Relaxed crystal structures

Er3CSe2 (Immm), relaxed in r2SCAN:
{"group": "Immm", "cell": {"a": 3.742, "b": 5.477, "c": 12.055}, "sites": [["Er", "2a", 0, 0, 0], ["Er", "4i", 0, 0, 0.3666], ["C", "2d", 0.5, 0, 0.5], ["Se", "4j", 0.5, 0, 0.1751]]}

Er3CSe2 (P-3m1), relaxed in r2SCAN:
{"group": "P-3m1", "cell": {"a": 3.784, "c": 9.903}, "sites": [["C", "1a", 0, 0, 0], ["Er", "2d", "1/3", "2/3", 0.1277], ["Se", "2d", "1/3", "2/3", 0.676], ["Er", "1b", 0, 0, 0.5]]}

Sc4SiTe3 (R-3m), relaxed in r2SCAN:
{"group": "R-3m", "cell": {"a": 4.072, "c": 40.761}, "sites": [["Si", "3a", 0, 0, 0], ["Sc", "6c", 0, 0, 0.367], ["Sc", "6c", 0, 0, 0.1244], ["Te", "6c", 0, 0, 0.252], ["Te", "3b", 0, 0, 0.5]]}

La4SnTe3 (I4/mmm), relaxed in r2SCAN:
{"group": "I4/mmm", "cell": {"a": 6.523, "c": 13.068}, "sites": [["La", "4c", 0, 0.5, 0], ["La", "4e", 0, 0, 0.2452], ["Sn", "2a", 0, 0, 0], ["Te", "2b", 0, 0, 0.5], ["Te", "4d", 0, 0.5, 0.25]]}

La10Sn3Te3 (P-62m), relaxed in r2SCAN:
{"group": "P-62m", "cell": {"a": 9.608, "c": 6.684}, "sites": [["La", "3f", 0.2539, 0, 0], ["La", "3g", 0.7466, 0, 0.5], ["La", "4h", "1/3", "2/3", 0.2502], ["Sn", "3f", 0.6159, 0, 0], ["Te", "3g", 0.3827, 0, 0.5]]}

Er6C3Te2 (C2/m), relaxed in r2SCAN:
{"group": "C2/m", "cell": {"a": 6.385, "b": 11.073, "c": 7.314, "beta": 107.08}, "sites": [["Er", "4i", 0.2713, 0, 0.8204], ["Er", "8j", 0.2276, 0.1675, 0.1838], ["C", "2a", 0, 0, 0], ["C", "4g", 0, 0.3296, 0], ["Te", "4h", 0, 0.1657, 0.5]]}

Er6C3Te2 (P-3m1), relaxed in r2SCAN:
{"group": "P-3m1", "cell": {"a": 3.731, "c": 19.797}, "sites": [["C", "1a", 0, 0, 0], ["Er", "2d", "1/3", "2/3", 0.0653], ["Te", "2d", "1/3", "2/3", 0.8244], ["Er", "2c", 0, 0, 0.285], ["C", "2d", "1/3", "2/3", 0.3519], ["Er", "2d", "1/3", "2/3", 0.5842]]}

La4SnTe3 (P2/c), relaxed in r2SCAN:
{"group": "P2/c", "cell": {"a": 8.001, "b": 9.239, "c": 8.009, "beta": 109.51}, "sites": [["La", "4g", 0.2418, 0.1202, 0.0006], ["La", "4g", 0.2455, 0.3696, 0.4941], ["Sn", "2e", 0, 0.1266, 0.25], ["Te", "2e", 0, 0.6243, 0.25], ["Te", "2f", 0.5, 0.3765, 0.25], ["Te", "2f", 0.5, 0.8734, 0.25]]}
